Relaxed structures from a DFT study of gaseous Si3H8; name: trisilane

They can include metastable forms and fragments. An ion may have rearranged or come apart. Learned potentials proposed many of the starting structures.

The cation of SiH2(SiH3)2 (8 H and 3 Si atoms, charge +1, doublet), relaxed in ωB97X-D3(BJ):
11
pbc="F F F"
Si 0.363 1.223 0.337
H -0.263 1.949 1.456
H 1.437 1.95 -0.362
Si -1.178 0.116 -1.188
H -2.072 1.277 -1.408
H -0.336 -0.264 -2.334
H -1.807 -1.009 -0.477
Si 0.886 -1.088 0.916
H 2.201 -0.799 1.536
H 0.956 -1.878 -0.324
H -0.185 -1.475 1.848

The anion of SiH2(SiH3)2 (8 H and 3 Si atoms, charge -1, doublet), relaxed in ωB97X-D3(BJ):
11
pbc="F F F"
Si -0.251 -0.379 0.25
H -1.386 -0.247 1.232
H -0.012 -1.864 0.165
Si 1.623 0.281 1.663
H 1.513 1.757 1.919
H 2.051 -0.255 3.027
H 2.883 0.144 0.856
Si -1.443 -0.009 -1.843
H -2.686 -0.7 -2.396
H -0.461 -0.17 -2.969
H -1.831 1.442 -1.903
